Relaxed structures: Pm-3m PrCd(110) on Fd-3m NdPt2(110)

2 cells of PrCd(110) on 1 of NdPt2(110), with [1-10] along [1-10]; the film is strained by +0.5% and +0.5% in the plane and −0.4% along its normal. The learned potential PET-MAD placed the film on the substrate, for up to three pairs of terminations. DFT then relaxed up to 6 Å on each side of the interface, with the rest of the substrate held and the rest of the film rigid, and the same atoms of each slab alone.

The interface (10 Cd, 10 Nd, 10 Pr and 20 Pt atoms), relaxed in r2SCAN+rVV10:
50
Lattice="5.473 0 0 0 7.74 0 0 0 40.32" pbc="T T F"
Nd 0.001 6.028 7.247
Nd 2.733 3.662 7.259
Pt 1.371 0.969 7.791
Pt 4.11 0.965 7.793
Pt 0.001 3.201 8.445
Pt 2.739 6.476 8.443
Pt 1.377 4.833 10.12
Pt 4.112 4.844 10.119
Nd 2.742 2.005 10.257
Nd 0.007 7.665 10.259
Pt 0.002 2.922 11.546
Pt 2.739 6.751 11.55
Pt 1.368 0.968 12.95
Pt 4.105 0.968 12.95
Nd 2.736 3.87 12.95
Nd 0 5.805 12.95
Pt 0 2.903 14.318
Pt 2.736 6.772 14.318
Nd 2.748 1.952 15.697
Pt 1.365 4.841 15.666
Pt 4.101 4.834 15.695
Nd 5.456 7.717 15.701
Pt 0.028 2.927 17.021
Pt 2.714 6.75 17.021
Pt 1.365 0.966 18.345
Pt 4.102 0.974 18.372
Nd 2.779 3.738 18.566
Nd 5.426 5.944 18.586
Pt 0.112 3.067 19.711
Pt 2.632 6.614 19.71
Pr 1.39 0.98 21.336
Pr 1.389 4.848 21.82
Cd 4.157 6.793 21.948
Cd 4.088 2.905 21.958
Cd 1.433 2.82 24.48
Cd 1.425 6.879 24.483
Pr 4.161 0.978 24.553
Pr 4.159 4.851 24.669
Pr 1.418 0.981 27.277
Cd 4.155 2.916 27.277
Pr 1.418 4.851 27.277
Cd 4.155 6.786 27.277
Pr 4.15 0.976 29.965
Pr 4.15 4.846 29.965
Cd 1.416 2.92 30.22
Cd 1.416 6.79 30.22
Cd 4.158 2.916 32.649
Cd 4.158 6.786 32.649
Pr 1.421 0.985 32.883
Pr 1.421 4.854 32.883

The slab of Fd-3m NdPt2(110) alone (10 Nd and 20 Pt atoms), relaxed in r2SCAN+rVV10:
30
Lattice="5.473 0 0 0 7.74 0 0 0 25.92" pbc="T T F"
Nd 0.001 6.028 6.541
Nd 2.733 3.662 6.553
Pt 1.371 0.969 7.085
Pt 4.11 0.965 7.086
Pt 0.001 3.201 7.739
Pt 2.739 6.476 7.737
Pt 1.377 4.833 9.414
Pt 4.112 4.844 9.413
Nd 2.742 2.005 9.551
Nd 0.007 7.665 9.553
Pt 0.002 2.922 10.839
Pt 2.739 6.751 10.844
Pt 1.368 0.968 12.243
Pt 4.105 0.968 12.243
Nd 2.736 3.87 12.243
Nd 0 5.805 12.243
Pt 0 2.903 13.611
Pt 2.736 6.772 13.611
Pt 1.377 4.827 14.924
Pt 4.097 4.827 14.924
Nd 2.736 1.935 14.979
Nd 0 7.579 15.218
Pt 5.472 2.919 16.246
Pt 2.736 6.823 16.312
Pt 1.367 1.074 17.644
Pt 4.111 1.07 17.645
Nd 2.736 4.075 17.786
Pt 0 3.446 18.79
Pt 2.736 6.812 18.945
Nd 5.472 6.315 19.165

The strained slab of Pm-3m PrCd(110) alone (10 Cd and 10 Pr atoms), relaxed in r2SCAN+rVV10:
20
Lattice="5.473 0 0 0 7.74 0 0 0 25.6" pbc="T T F"
Cd 4.185 2.924 7.404
Cd 4.185 6.794 7.404
Pr 1.448 0.989 7.478
Pr 1.448 4.859 7.478
Pr 4.18 0.989 10.055
Cd 1.442 2.924 10.092
Pr 4.18 4.859 10.055
Cd 1.442 6.794 10.092
Pr 1.445 0.99 12.799
Cd 4.182 2.925 12.799
Pr 1.445 4.86 12.799
Cd 4.182 6.795 12.799
Pr 4.177 0.985 15.487
Pr 4.177 4.855 15.487
Cd 1.442 2.929 15.741
Cd 1.442 6.799 15.741
Cd 4.185 2.925 18.17
Cd 4.185 6.795 18.17
Pr 1.448 0.993 18.404
Pr 1.448 4.863 18.404

The interface (10 Cd, 10 Nd, 10 Pr and 20 Pt atoms), relaxed in r2SCAN+rVV10:
50
Lattice="5.473 0 0 0 7.74 0 0 0 40.32" pbc="T T F"
Pt 2.742 7.135 7.126
Nd 2.736 2.239 7.769
Nd 0.002 7.54 7.951
Pt 1.352 4.78 8.477
Pt 4.122 4.781 8.476
Pt 0.003 2.562 9.209
Pt 2.737 6.74 9.725
Pt 4.112 0.967 10.949
Pt 1.364 0.968 10.951
Nd 2.737 3.725 10.972
Nd 5.472 5.82 11.045
Pt 0.001 2.909 12.331
Pt 2.738 6.81 12.426
Nd 0 0 13.766
Nd 2.736 1.935 13.766
Pt 1.368 4.838 13.766
Pt 4.105 4.838 13.766
Pt 0 2.912 15.137
Pt 2.736 6.785 15.097
Nd 0 5.691 16.419
Pt 1.376 0.982 16.469
Pt 4.096 0.981 16.469
Nd 2.736 3.861 16.497
Pt 2.736 6.715 17.785
Pt 5.471 2.829 18.044
Nd 5.471 7.603 18.917
Nd 2.735 1.999 19.135
Pt 1.371 4.834 19.364
Pt 4.099 4.835 19.365
Pt 2.734 6.974 20.485
Pr 5.47 2.895 21.387
Cd 2.733 4.528 21.959
Pr 5.468 6.564 21.977
Cd 2.734 1.169 22.303
Cd 5.459 1.061 24.464
Cd 5.459 4.647 24.53
Pr 2.725 6.698 24.648
Pr 2.724 2.947 24.772
Cd 2.726 0.905 27.385
Pr 5.462 2.84 27.385
Cd 2.726 4.775 27.385
Pr 5.462 6.71 27.385
Pr 2.721 2.835 30.073
Pr 2.721 6.705 30.073
Cd 5.459 0.909 30.327
Cd 5.459 4.779 30.327
Cd 2.729 0.905 32.756
Cd 2.729 4.775 32.756
Pr 5.465 2.843 32.99
Pr 5.465 6.713 32.99

The slab of Fd-3m NdPt2(110) alone (10 Nd and 20 Pt atoms), relaxed in r2SCAN+rVV10:
30
Lattice="5.473 0 0 0 7.74 0 0 0 26.88" pbc="T T F"
Pt 2.742 7.135 6.788
Nd 2.736 2.239 7.431
Nd 0.002 7.54 7.613
Pt 1.352 4.78 8.138
Pt 4.122 4.781 8.138
Pt 0.003 2.562 8.871
Pt 2.737 6.74 9.387
Pt 1.364 0.968 10.613
Pt 4.112 0.967 10.611
Nd 2.737 3.725 10.633
Nd 5.472 5.82 10.707
Pt 0.001 2.909 11.993
Pt 2.738 6.81 12.087
Nd 0 0 13.427
Nd 2.736 1.935 13.427
Pt 1.368 4.838 13.427
Pt 4.105 4.838 13.427
Pt 2.737 6.803 14.749
Pt 0 2.913 14.826
Nd 2.737 3.818 16.093
Nd 0 5.804 16.092
Pt 1.365 0.956 16.163
Pt 4.109 0.956 16.164
Pt 2.737 6.726 17.407
Pt 0.001 2.619 17.817
Pt 1.361 4.766 18.619
Pt 4.118 4.769 18.619
Nd 2.74 2 18.936
Nd 0.003 7.505 19.011
Pt 2.74 7.047 19.988

The interface (10 Cd, 10 Nd, 10 Pr and 20 Pt atoms), relaxed in r2SCAN+rVV10:
50
Lattice="5.473 0 0 0 7.74 0 0 0 40.32" pbc="T T F"
Pt 5.47 2.719 7.098
Pt 2.738 6.981 7.112
Nd 2.732 2.184 7.568
Nd 5.471 7.509 7.578
Pt 1.368 4.843 8.392
Pt 4.102 4.841 8.392
Pt 0.003 2.869 9.716
Pt 2.736 6.8 9.727
Nd 2.734 3.774 10.963
Nd 5.468 5.9 10.964
Pt 1.369 0.968 11.063
Pt 4.108 0.967 11.062
Pt 0 2.903 12.432
Pt 2.736 6.772 12.432
Nd 0 0 13.801
Nd 2.736 1.935 13.801
Pt 1.368 4.838 13.801
Pt 4.105 4.838 13.801
Pt 0 2.909 15.165
Pt 2.737 6.781 15.17
Nd 2.736 3.85 16.427
Pt 1.365 0.977 16.514
Pt 4.106 0.979 16.514
Nd 5.472 5.8 16.462
Pt 0.001 2.78 18.028
Pt 2.737 6.907 17.989
Pt 1.375 4.857 19.06
Pt 4.099 4.856 19.059
Nd 2.736 2.081 19.167
Nd 5.472 7.657 19.198
Cd 2.739 6.241 21.141
Pr 0.001 3.692 21.385
Cd 2.743 1.513 22.163
Pr 0.004 7.479 22.467
Pr 2.733 3.744 24.415
Cd 5.467 1.94 24.736
Cd 5.469 5.383 24.849
Pr 2.736 7.465 24.841
Cd 2.747 1.689 27.478
Pr 0.011 3.624 27.478
Cd 2.747 5.559 27.478
Pr 0.011 7.494 27.478
Pr 2.742 3.62 30.166
Pr 2.742 7.49 30.166
Cd 0.008 1.694 30.42
Cd 0.008 5.564 30.42
Cd 2.751 1.69 32.849
Cd 2.751 5.56 32.849
Pr 0.014 3.628 33.083
Pr 0.014 7.498 33.083

The slab of Fd-3m NdPt2(110) alone (10 Nd and 20 Pt atoms), relaxed in r2SCAN+rVV10:
30
Lattice="5.473 0 0 0 7.74 0 0 0 25.6" pbc="T T F"
Pt 5.47 2.719 6.604
Pt 2.738 6.981 6.617
Nd 2.732 2.184 7.074
Nd 5.471 7.509 7.083
Pt 1.368 4.843 7.897
Pt 4.102 4.841 7.898
Pt 0.003 2.869 9.222
Pt 2.736 6.8 9.233
Nd 2.734 3.774 10.469
Nd 5.468 5.9 10.469
Pt 1.369 0.968 10.569
Pt 4.108 0.967 10.568
Pt 0 2.903 11.938
Pt 2.736 6.772 11.938
Nd 0 0 13.306
Nd 2.736 1.935 13.306
Pt 1.368 4.838 13.306
Pt 4.105 4.838 13.306
Pt 0 2.89 14.673
Pt 2.736 6.784 14.673
Nd 2.737 3.851 15.916
Nd 0.001 5.822 15.917
Pt 1.371 0.969 16.034
Pt 4.107 0.965 16.034
Pt 0 2.681 17.609
Pt 2.736 6.989 17.606
Pt 1.369 4.835 18.371
Pt 4.105 4.835 18.371
Nd 2.737 2.108 18.71
Nd 0 7.56 18.713
